Relaxed surfaces of Al8Ga (I4/mmm)

Miller indices refer to the conventional cell with roughly a = 8.5 Å, c = 4.0 Å. A slab's termination, or an adsorbate's site, needn't be the most stable one. Unless it was free, the lattice is the bulk crystal's, which may come from another functional.

A (001) slab (48 Al and 6 Ga atoms), relaxed in r2SCAN:
54
Lattice="8.53 0 0 0 8.53 0 0 0 23.8417" pbc="T T F"
Ga 0 0 6.883
Al 2.843 0 6.905
Al 5.687 0 6.905
Al 0 2.843 6.905
Al 2.85 2.85 6.901
Al 5.68 2.85 6.901
Al 0 5.687 6.905
Al 2.85 5.68 6.901
Al 5.68 5.68 6.901
Al 1.428 1.428 8.906
Al 4.265 1.413 8.908
Al 7.102 1.428 8.906
Al 1.413 4.265 8.908
Al 7.117 4.265 8.908
Al 1.428 7.102 8.906
Al 4.265 7.117 8.908
Al 7.102 7.102 8.906
Ga 4.265 4.265 8.95
Ga 0 0 10.908
Al 2.85 0 10.907
Al 5.68 0 10.907
Al 0 2.85 10.907
Al 2.83 2.83 10.908
Al 5.7 2.83 10.908
Al 0 5.68 10.907
Al 2.83 5.7 10.908
Al 5.7 5.7 10.908
Al 1.435 1.435 12.934
Al 4.265 1.415 12.935
Al 7.095 1.435 12.934
Al 1.415 4.265 12.935
Ga 4.265 4.265 12.934
Al 7.115 4.265 12.935
Al 1.435 7.095 12.934
Al 4.265 7.115 12.935
Al 7.095 7.095 12.934
Ga 0 0 14.891
Al 2.852 0 14.934
Al 5.678 0 14.934
Al 2.837 2.837 14.936
Al 5.693 2.837 14.936
Al 0 2.852 14.934
Al 0 5.678 14.934
Al 2.837 5.693 14.936
Al 5.693 5.693 14.936
Al 1.415 1.415 16.94
Al 4.265 1.422 16.937
Al 7.115 1.415 16.94
Al 1.422 4.265 16.937
Al 7.108 4.265 16.937
Al 1.415 7.115 16.94
Al 4.265 7.108 16.937
Al 7.115 7.115 16.94
Ga 4.265 4.265 16.959

A (301) slab (40 Al and 5 Ga atoms), relaxed in r2SCAN:
45
Lattice="8.53 0 0 4.265 7.3134 0 0 0 23.1971" pbc="T T F"
Al 2.841 1.603 6.945
Al 5.689 1.603 6.945
Al 8.53 1.613 6.905
Al 7.115 4.045 6.931
Al 9.945 4.045 6.931
Ga 4.265 4.057 6.856
Al 5.702 6.49 6.935
Al 8.53 6.49 6.924
Al 11.358 6.49 6.935
Al 1.432 2.416 9.262
Al 4.265 2.418 9.267
Al 7.098 2.416 9.262
Al 2.837 4.845 9.269
Al 5.693 4.845 9.269
Al 8.53 4.856 9.257
Ga 4.265 7.289 9.275
Al 7.119 7.289 9.273
Al 9.941 7.289 9.273
Al 1.434 0.777 11.608
Al 4.265 0.783 11.591
Al 7.096 0.777 11.608
Al 2.854 3.217 11.599
Al 5.676 3.217 11.599
Ga 8.53 3.217 11.599
Al 4.265 5.651 11.606
Al 7.096 5.657 11.589
Al 9.964 5.657 11.589
Al 2.837 1.59 13.928
Al 5.693 1.59 13.928
Al 8.53 1.579 13.94
Al 4.265 4.017 13.93
Al 7.098 4.019 13.935
Al 9.962 4.019 13.935
Al 5.676 6.46 13.925
Ga 8.53 6.46 13.922
Al 11.384 6.46 13.925
Al 1.415 2.39 16.266
Ga 4.265 2.378 16.341
Al 7.115 2.39 16.266
Al 2.841 4.832 16.252
Al 5.689 4.832 16.252
Al 8.53 4.822 16.292
Al 4.265 7.258 16.273
Al 7.093 7.258 16.263
Al 9.967 7.258 16.263

A (110) slab (24 Al and 3 Ga atoms), relaxed in r2SCAN with the first 9 atoms held:
27
Lattice="3.9607 0 0 1.9803 6.0316 0 0 0 30.0165" pbc="T T F"
Al 1.98 0 13.008
Al 3.961 2.018 13.002
Al 1.98 4.013 13.002
Al 0 0 14.99
Al 1.98 2.018 14.996
Al 3.961 4.013 14.996
Ga 1.98 0 17.015
Al 3.961 2.024 17.015
Al 1.98 4.007 17.015
Al 0 0 6.925
Al 1.98 2.004 6.915
Al 3.961 4.028 6.915
Al 1.98 0 8.942
Al 3.961 2.018 8.939
Al 1.98 4.013 8.939
Ga 0 0 10.983
Al 1.98 2.024 10.974
Al 3.961 4.008 10.974
Al 0 0 19.043
Al 1.98 2.019 19.042
Al 3.961 4.013 19.042
Al 1.98 0 21.05
Al 3.961 2.01 21.055
Al 1.98 4.021 21.055
Ga 0 0 23.142
Al 1.98 2.009 23.079
Al 3.961 4.023 23.079

A (411) slab (96 Al and 12 Ga atoms), relaxed in r2SCAN:
108
Lattice="8.4662 0 0 3.0356 18.5628 0 0 0 24.9551" pbc="T T F"
Ga 1.397 2.705 6.996
Al 4.249 2.689 7.058
Al 7.048 2.71 7.079
Al 2.801 0.385 7.64
Al 5.625 0.358 7.63
Al 8.449 0.376 7.638
Al 7.146 9.649 7.612
Al 4.325 9.653 7.607
Al 9.977 9.655 7.629
Al 2.897 7.317 8.171
Al 5.708 7.34 8.177
Al 8.545 7.334 8.173
Al 4.399 16.61 8.205
Al 7.225 16.613 8.21
Al 10.053 16.601 8.209
Ga 7.1 4.997 8.603
Al 1.458 4.948 8.691
Al 4.265 4.947 8.676
Al 2.987 14.28 8.831
Al 5.783 14.284 8.815
Ga 8.617 14.274 8.76
Al 4.366 11.904 9.283
Al 7.183 11.901 9.306
Al 10.017 11.901 9.321
Al 2.828 2.566 9.461
Al 5.656 2.562 9.48
Al 8.482 2.562 9.474
Al 2.931 9.495 10.03
Al 5.743 9.495 10.025
Al 8.557 9.484 10.021
Al 1.403 0.214 10.081
Al 4.227 0.209 10.074
Al 7.037 0.2 10.069
Al 1.471 7.097 10.619
Ga 4.3 7.099 10.639
Al 7.135 7.111 10.623
Al 2.989 16.403 10.697
Ga 5.821 16.409 10.71
Al 8.652 16.408 10.698
Al 2.862 4.735 11.216
Al 5.693 4.745 11.224
Al 8.51 4.747 11.219
Al 4.388 14.043 11.27
Al 7.217 14.043 11.27
Al 10.034 14.047 11.27
Al 2.968 11.682 11.789
Al 5.776 11.674 11.777
Al 8.606 11.679 11.782
Al 1.442 2.397 11.889
Al 4.254 2.381 11.882
Al 7.083 2.393 11.88
Al 4.35 9.297 12.449
Al 7.149 9.274 12.43
Ga 9.981 9.283 12.433
Ga 0.003 -0.001 12.522
Al 2.835 0.008 12.525
Al 8.669 18.547 12.506
Al 2.901 6.889 13.075
Al 5.73 6.9 13.073
Al 8.542 6.885 13.066
Al 4.414 16.165 13.173
Al 7.244 16.171 13.178
Al 10.052 16.162 13.166
Al 1.474 4.535 13.736
Al 4.291 4.537 13.731
Al 7.122 4.546 13.739
Al 2.985 13.798 13.685
Al 5.803 13.801 13.685
Al 8.632 13.801 13.685
Ga 7.198 11.435 14.245
Al 2.849 2.171 14.333
Ga 5.684 2.183 14.316
Al 8.513 2.185 14.336
Al 4.367 11.436 14.257
Al 10.03 11.441 14.258
Al 2.947 9.081 14.887
Al 5.757 9.073 14.881
Al 8.581 9.068 14.874
Al 7.276 18.349 14.93
Al 10.089 18.349 14.925
Al 4.462 18.361 14.934
Al 1.502 6.719 15.481
Al 4.328 6.72 15.475
Al 7.156 6.715 15.494
Al 3.002 15.943 15.634
Al 5.837 15.944 15.649
Al 8.653 15.941 15.672
Al 7.236 13.561 16.14
Al 10.033 13.564 16.124
Ga 4.403 13.57 16.195
Al 5.719 4.335 16.279
Al 8.526 4.333 16.264
Ga 2.884 4.285 16.352
Al 2.967 11.243 16.746
Al 5.794 11.231 16.745
Al 1.439 1.948 16.783
Al 4.276 1.942 16.778
Al 7.087 1.964 16.784
Al 8.621 11.234 16.75
Al 1.535 8.906 17.317
Al 4.359 8.923 17.326
Al 7.183 8.897 17.315
Al 3.042 18.189 17.326
Al 5.874 18.196 17.343
Al 8.694 18.191 17.348
Al 2.936 6.571 17.876
Al 5.735 6.593 17.897
Ga 8.587 6.576 17.959

A (411) slab (48 Al and 6 Ga atoms), relaxed in r2SCAN with the first 24 atoms held:
54
Lattice="8.4662 0 0 1.5178 9.2814 0 0 0 24.3351" pbc="T T F"
Al 2.855 2.137 10.018
Ga 5.687 2.145 10.024
Al 8.519 2.152 10.03
Al 2.956 9.046 10.645
Al 5.767 9.038 10.637
Al 8.594 9.038 10.646
Al 1.518 6.677 11.236
Al 4.345 6.678 11.244
Al 7.156 6.669 11.237
Ga 2.907 4.289 11.858
Al 5.739 4.297 11.864
Al 8.542 4.282 11.851
Al 1.47 1.901 12.471
Al 4.297 1.901 12.479
Al 7.125 1.91 12.478
Al 1.566 8.822 13.078
Al 4.377 8.814 13.071
Al 7.205 8.822 13.07
Al 2.96 6.441 13.698
Al 5.762 6.427 13.685
Ga 8.594 6.434 13.691
Al 1.518 4.046 14.313
Al 7.156 4.046 14.305
Al 4.345 4.054 14.312
Al 8.521 4.645 7.047
Al 5.703 4.655 7.036
Al 2.884 4.66 7.06
Al 1.452 2.318 7.578
Al 4.27 2.314 7.557
Al 7.087 2.321 7.574
Ga 1.537 9.262 8.126
Al 4.369 9.267 8.179
Al 7.165 9.266 8.175
Al 2.93 6.914 8.733
Al 5.745 6.913 8.693
Al 8.566 6.916 8.725
Al 1.473 4.51 9.445
Al 7.123 4.52 9.446
Al 4.31 4.52 9.45
Al 2.901 1.692 14.87
Al 5.726 1.696 14.866
Al 8.551 1.687 14.878
Al 2.973 8.573 15.608
Al 8.627 8.568 15.627
Ga 5.797 8.532 15.682
Al 1.549 6.214 16.176
Al 4.361 6.208 16.159
Al 7.19 6.195 16.164
Al 2.935 3.878 16.748
Al 8.581 3.868 16.743
Al 5.757 3.89 16.753
Ga 1.519 1.54 17.323
Al 4.334 1.538 17.259
Al 7.131 1.55 17.268

A (211) slab (64 Al and 8 Ga atoms), relaxed in r2SCAN:
72
Lattice="8.4662 0 0 2.7794 12.3889 0 0 0 24.9493" pbc="T T F"
Al 2.78 11.269 7.038
Ga 5.616 11.275 7.006
Al 8.452 11.27 7.051
Al 1.425 1.058 7.927
Al 4.235 1.066 7.922
Al 7.072 1.083 7.918
Al 2.805 7.266 7.916
Al 5.612 7.27 7.911
Al 8.447 7.277 7.908
Al 4.207 9.518 8.732
Al 7.019 9.502 8.731
Al 9.857 9.51 8.733
Al 2.822 3.28 8.78
Al 5.628 3.254 8.817
Al 8.482 3.258 8.802
Ga 7.045 5.502 9.509
Al 1.407 5.531 9.57
Al 4.213 5.543 9.613
Al 2.791 11.761 9.763
Al 5.602 11.762 9.77
Ga 8.439 11.757 9.768
Al 2.804 7.862 10.6
Al 5.614 7.86 10.605
Al 8.436 7.869 10.603
Al 1.421 1.619 10.671
Al 4.222 1.619 10.68
Al 7.052 1.624 10.688
Al 2.812 3.912 11.52
Al 5.631 3.909 11.544
Al 8.454 3.902 11.538
Al 4.205 10.089 11.529
Al 7.016 10.098 11.543
Al 9.842 10.09 11.541
Al 4.222 6.216 12.386
Al 7.023 6.219 12.387
Ga 9.848 6.222 12.381
Ga 2.788 12.361 12.568
Al 5.612 12.365 12.562
Al 8.413 12.367 12.563
Al 1.402 2.292 13.411
Al 4.225 2.286 13.406
Al 7.043 2.283 13.43
Al 2.794 8.493 13.408
Al 5.619 8.485 13.406
Al 8.43 8.495 13.42
Al 2.804 4.57 14.261
Al 5.634 4.576 14.269
Al 8.435 4.575 14.278
Al 4.199 10.715 14.346
Al 7.021 10.723 14.344
Al 9.831 10.721 14.349
Ga 4.196 6.826 15.181
Al 7.033 6.822 15.18
Al 9.844 6.822 15.186
Al 5.643 0.651 15.336
Ga 2.811 0.693 15.441
Al 8.448 0.664 15.379
Al 1.374 2.936 16.148
Al 4.228 2.941 16.132
Al 7.033 2.915 16.169
Al 2.778 9.073 16.216
Al 5.616 9.081 16.219
Al 8.429 9.066 16.217
Al 2.784 5.111 17.032
Al 5.62 5.129 17.028
Al 8.431 5.136 17.023
Al 4.188 11.306 17.042
Al 7.024 11.313 17.038
Al 9.83 11.317 17.033
Al 4.183 7.314 17.898
Ga 7.019 7.309 17.943
Al 9.855 7.314 17.911

A (101) slab (24 Al and 3 Ga atoms), relaxed in r2SCAN with the first 9 atoms held:
27
Lattice="6.3484 0 0 0.6178 6.3183 0 0 0 23.5237" pbc="T T F"
Al 3.195 0.994 10.562
Al 1.3 3.083 10.562
Ga 5.731 5.198 10.562
Al 0.682 0.619 11.764
Al 5.113 2.705 11.756
Al 3.19 4.825 11.756
Al 4.495 0.252 12.961
Al 2.577 2.338 12.953
Al 0.688 4.449 12.961
Ga 0.035 0.032 6.913
Al 4.468 2.15 6.961
Al 2.574 4.237 6.961
Al 1.926 1.747 8.07
Al 6.383 3.859 8.052
Al 4.462 5.978 8.052
Al 5.747 1.38 9.362
Al 3.831 3.474 9.369
Al 1.932 5.585 9.362
Ga 4.502 4.083 14.109
Al 6.397 1.954 14.153
Al 2.567 6.176 14.153
Al 3.853 1.567 15.459
Al 1.934 3.683 15.459
Al 6.392 5.798 15.469
Al 1.321 1.198 16.569
Al 5.736 3.297 16.553
Al 3.839 5.388 16.553

A (100) slab (24 Al and 3 Ga atoms), relaxed in r2SCAN with the first 9 atoms held:
27
Lattice="3.9607 0 0 0 8.53 0 0 0 25.3245" pbc="T T F"
Al 1.98 1.411 11.235
Ga 1.98 4.265 11.235
Al 1.98 7.119 11.235
Al 0 0 12.646
Al 0 2.834 12.666
Al 0 5.696 12.666
Al 1.98 1.431 14.069
Al 1.98 4.265 14.089
Al 1.98 7.099 14.069
Ga 0 0 6.999
Al 0 2.849 7.033
Al 0 5.681 7.033
Al 1.98 1.421 8.368
Al 1.98 4.265 8.368
Al 1.98 7.109 8.368
Al 0 0 9.821
Al 0 2.828 9.814
Al 0 5.702 9.814
Ga 0 0 15.493
Al 0 2.854 15.5
Al 0 5.676 15.5
Al 1.98 4.265 16.947
Al 1.98 1.441 16.957
Al 1.98 7.089 16.957
Al 0 0 18.281
Al 0 2.849 18.293
Al 0 5.681 18.293

A (211) slab (32 Al and 4 Ga atoms), relaxed in r2SCAN with the first 12 atoms held:
36
Lattice="6.3484 0 0 -1.8533 8.2609 0 0 0 24.0311" pbc="T T F"
Al 4.431 1.044 10.636
Al 3.813 3.786 10.646
Al 3.19 6.544 10.64
Al 1.918 1.904 11.555
Al 1.3 4.646 11.566
Al 0.688 7.407 11.562
Ga 0 0 12.475
Al -0.618 2.764 12.465
Al 5.113 5.497 12.484
Al 3.807 0.854 13.387
Al 3.195 3.615 13.383
Al 2.577 6.357 13.394
Al 1.165 0.29 7.036
Ga 0.536 3.045 7.015
Al -0.073 5.818 7.052
Al 5.043 1.179 7.902
Al 4.428 3.932 7.903
Al 3.8 6.692 7.896
Al 2.543 2.057 8.718
Al 1.935 4.805 8.725
Al 1.314 7.575 8.72
Al 0.633 0.172 9.741
Al 0.015 2.91 9.747
Ga -0.609 5.68 9.75
Al 1.287 1.733 14.291
Al 0.664 4.484 14.295
Al 0.053 7.227 14.296
Al 4.487 5.354 15.295
Al 3.87 8.092 15.327
Ga 5.082 2.585 15.386
Al 3.217 0.702 16.122
Al 2.591 3.484 16.117
Al 1.995 6.225 16.132
Al 0.78 1.601 17.015
Al 0.148 4.367 17.018
Al -0.482 7.101 17.003

A (321) slab (96 Al and 12 Ga atoms), relaxed in r2SCAN:
108
Lattice="11.6409 0 0 -3.5553 12.1889 0 0 0 26.1263" pbc="T T F"
Ga 11.504 0.062 7.069
Al 6.989 2.1 7.104
Al 5.244 8.187 7.065
Al 0.226 2.685 7.711
Al 7.386 4.715 7.691
Al -1.584 8.866 7.684
Al 5.658 10.831 7.665
Al 4.688 0.773 7.762
Al 2.931 6.861 7.762
Al 7.739 7.464 8.173
Al -1.226 11.568 8.178
Al 9.436 1.421 8.256
Al 0.63 5.408 8.282
Al 5.025 3.453 8.445
Al 3.258 9.531 8.417
Ga 0.821 8.255 8.8
Al 7.118 0.007 8.94
Ga 2.634 2.167 8.894
Al 9.823 4.129 8.898
Al 5.339 6.129 8.957
Al 8.029 10.195 8.997
Al -1.492 6.803 9.566
Al 1.164 10.9 9.61
Al 0.254 0.716 9.709
Al 7.435 2.763 9.745
Al 2.969 4.815 9.665
Al 5.689 8.841 9.702
Al 7.749 5.514 10.318
Al -1.212 9.571 10.315
Al 5.946 11.594 10.341
Al 5.06 1.391 10.415
Al 0.576 3.464 10.359
Al 3.274 7.503 10.426
Al 2.659 0.091 10.963
Al 9.822 2.115 10.994
Al 0.885 6.211 10.988
Al 8.06 8.208 10.982
Ga 5.355 4.126 11.103
Ga 3.572 10.227 11.076
Al 10.139 4.813 11.645
Al 7.441 0.759 11.726
Al 2.977 2.784 11.701
Al 5.655 6.859 11.696
Al 1.196 8.895 11.681
Al 8.363 10.909 11.682
Al -1.174 7.537 12.303
Al 0.615 1.441 12.359
Al 7.782 3.478 12.421
Al 3.276 5.52 12.399
Al 6.003 9.574 12.411
Al 1.511 11.593 12.387
Al 0.908 4.221 13.003
Ga 8.085 6.221 13.042
Al -0.869 10.295 12.99
Ga 9.864 0.124 13.084
Al 5.4 2.123 13.123
Al 3.621 8.238 13.136
Al 3.032 0.825 13.727
Al 10.167 2.867 13.705
Al 1.241 6.941 13.739
Al 8.39 8.959 13.715
Al 5.693 4.904 13.767
Al 3.927 10.996 13.823
Al 3.331 3.56 14.425
Al -1.133 5.585 14.4
Al 6.031 7.624 14.444
Al 1.556 9.639 14.446
Al -2.902 11.674 14.43
Al 7.809 1.532 14.482
Ga 0.953 2.218 15.023
Al 5.423 0.134 15.138
Al 8.126 4.229 15.132
Ga -0.819 8.306 15.05
Al 6.333 10.325 15.144
Al 3.649 6.254 15.164
Al 1.248 4.954 15.712
Al -0.521 11.03 15.7
Al 10.199 0.83 15.808
Al 5.732 2.881 15.767
Al 8.448 6.94 15.785
Al 3.964 8.963 15.811
Al 10.513 3.581 16.382
Al 6.054 5.628 16.417
Al 8.704 9.692 16.424
Al 3.339 1.529 16.461
Al 1.589 7.633 16.516
Al 4.244 11.73 16.561
Al 6.364 8.338 17.129
Al 0.968 0.215 17.169
Al 8.126 2.216 17.228
Ga 3.674 4.177 17.232
Al -0.81 6.337 17.186
Ga 1.931 10.279 17.327
Al 1.283 2.891 17.681
Al -0.506 9.003 17.709
Al 5.678 0.937 17.844
Al 8.512 4.923 17.87
Al 3.978 6.965 17.948
Al 6.655 11.069 17.953
Al 10.562 1.629 18.435
Al 6.082 3.66 18.416
Al 1.62 5.571 18.365
Al 4.337 9.667 18.442
Al -0.178 11.672 18.364
Al 8.736 7.702 18.461
Al -0.681 4.245 19.023
Ga 6.444 6.282 19.057
Al -2.491 10.347 19.061

A (101) slab (24 Al and 3 Ga atoms), relaxed in r2SCAN:
27
Lattice="6.3484 0 0 0.6178 6.3183 0 0 0 23.5289" pbc="T T F"
Al 2.585 0.427 6.942
Al 0.677 2.531 6.942
Al 5.112 4.636 6.971
Ga 0.034 0.031 7.955
Al 4.477 2.145 8.085
Al 2.571 4.247 8.085
Al 1.926 1.747 9.359
Al 6.379 3.847 9.374
Al 4.449 5.975 9.374
Al 5.744 1.375 10.544
Al 3.819 3.464 10.543
Al 1.928 5.583 10.544
Al 3.192 0.997 11.764
Al 1.303 3.08 11.764
Ga 5.731 5.198 11.764
Al 0.676 0.613 12.986
Al 5.099 2.702 12.985
Al 3.185 4.812 12.985
Al 4.464 0.23 14.155
Al 2.569 2.33 14.169
Al 0.663 4.421 14.155
Al 6.367 1.932 15.444
Al 2.542 6.149 15.444
Ga 4.461 4.046 15.574
Al 3.819 1.546 16.587
Al 1.91 3.65 16.587
Al 6.349 5.759 16.558
